Relaxed structures: In0.375Ga0.625As/GaAs0.375P0.625 on In0.125Ga0.875As(001)

Each layer is strained to the substrate's lattice, and an alloy is one quasirandom cell.

Bulk GaAs0.375P0.625, strained in its (001) plane (GaAs0.375P0.625), relaxed in r2SCAN+rVV10:
{"group": "Pm", "cell": {"a": 8.068, "b": 8.068, "c": 10.684, "beta": 90.0}, "sites": [["As", "1a", 0.5017, 0, 0.9354], ["As", "1a", 0.5018, 0, 0.4398], ["As", "1a", 0.9983, 0, 0.4399], ["As", "1b", 0.5014, 0.5, 0.4395], ["As", "2c", 0.2484, 0.2518, 0.1848], ["Ga", "1a", 0.2434, 0, 0.8105], ["Ga", "1a", 0.2498, 0, 0.3125], ["Ga", "1a", 0.7504, 0, 0.306], ["Ga", "1a", 0.7563, 0, 0.8086], ["Ga", "1b", 0.2433, 0.5, 0.3166], ["Ga", "1b", 0.2496, 0.5, 0.8146], ["Ga", "1b", 0.7505, 0.5, 0.8124], ["Ga", "1b", 0.7565, 0.5, 0.3104], ["Ga", "2c", 0.5007, 0.2504, 0.5703], ["Ga", "2c", 0.5062, 0.2566, 0.061], ["Ga", "2c", 0.9941, 0.2504, 0.057], ["Ga", "2c", 0.9992, 0.2564, 0.5661], ["P", "1a", 0.998, 0, 0.9354], ["P", "1b", 0.5021, 0.5, 0.935], ["P", "1b", 0.9981, 0.5, 0.9353], ["P", "1b", 0.9982, 0.5, 0.4398], ["P", "2c", 0.2482, 0.2517, 0.69], ["P", "2c", 0.7517, 0.2517, 0.6897], ["P", "2c", 0.7519, 0.2518, 0.1854]]}

A superlattice of the two layers (35 As, 39 Ga, 9 In and 13 P atoms), relaxed in r2SCAN:
96
Lattice="8.0681 0 0 0 8.0681 0 0 0 33.7995" pbc="T T T"
Ga 4.047 4.073 0.731
Ga 8.055 4.113 0.696
Ga 4.046 8.019 0.749
In 8.054 7.998 0.768
As 2.012 4.132 2.099
As 6.057 4.131 2.125
As 2.127 7.967 2.235
As 5.937 7.966 2.262
In 2.051 2.057 3.668
In 6.018 2.057 3.687
Ga 2.056 6.004 3.674
Ga 6.012 6.003 3.691
As 0.004 6.04 5.03
As 0.005 2.006 5.219
As 4.03 5.941 5.157
As 4.029 2.126 5.328
In 0.001 4.074 6.741
Ga 4.033 4.074 6.747
In 0.001 8.008 6.744
In 4.033 8.028 6.739
As 2.121 4.054 8.252
As 5.947 4.055 8.253
As 2.02 8.063 8.369
As 6.048 8.063 8.371
Ga 2.054 2.06 9.699
Ga 6.013 2.06 9.704
Ga 2.054 6.022 9.693
Ga 6.013 6.023 9.699
As 0.004 5.951 11.011
As 0.003 2.139 11.053
As 4.029 6.05 11.131
As 4.029 2.023 11.178
Ga 0.006 4.076 12.541
In 0.009 8.055 12.517
Ga 4.027 4.068 12.56
Ga 4.027 8.037 12.559
As 6.054 4.124 13.935
As 2.014 4.122 13.965
As 2.103 7.985 14.045
As 5.966 7.984 14.013
In 2.04 2.041 15.526
In 6.027 2.041 15.48
Ga 2.032 6.033 15.5
Ga 6.039 6.033 15.46
As 4.056 6.028 16.919
As 8.049 6.048 16.888
As 4.056 2.032 17.137
As 8.047 2.018 17.077
Ga 4.09 4.089 18.43
Ga 8.016 4.075 18.377
Ga 4.089 8.01 18.392
Ga 8.016 8.024 18.371
As 2.003 4.07 19.738
As 2.009 8.029 19.725
P 6.062 8.03 19.739
P 6.069 4.068 19.754
Ga 6.058 2.014 21.017
Ga 2.013 2.013 21.073
Ga 6.098 6.052 21.095
Ga 1.969 6.052 21.158
As 4.047 2.015 22.441
As 8.058 2.014 22.445
As 4.046 6.05 22.469
P 8.055 6.051 22.462
Ga 4.04 0 23.847
Ga 4.04 4.031 23.847
Ga 8.062 4.081 23.8
Ga 8.062 8.018 23.799
P 2.002 4.044 25.122
P 6.066 4.043 25.12
P 2 8.054 25.119
P 6.068 8.055 25.116
Ga 1.961 2.013 26.402
Ga 6.104 2.012 26.384
Ga 2.011 6.052 26.447
Ga 6.057 6.052 26.427
As 4.046 2.006 27.725
P 8.053 2.013 27.736
P 8.054 6.05 27.744
P 4.049 6.057 27.731
Ga 8.021 0.001 29.041
Ga 8.022 4.028 29.037
Ga 4.083 4.079 29.047
Ga 4.081 8.018 29.086
As 2.022 4.034 30.382
P 6.048 4.035 30.381
As 2.002 8.061 30.415
P 6.067 8.059 30.411
Ga 6.04 2.026 31.704
Ga 6.092 6.033 31.703
Ga 2.031 2.028 31.784
Ga 1.97 6.032 31.782
As 8.049 2.095 33.114
As 4.05 6.05 33.095
P 8.046 5.974 33.054
As 4.055 2.009 33.179
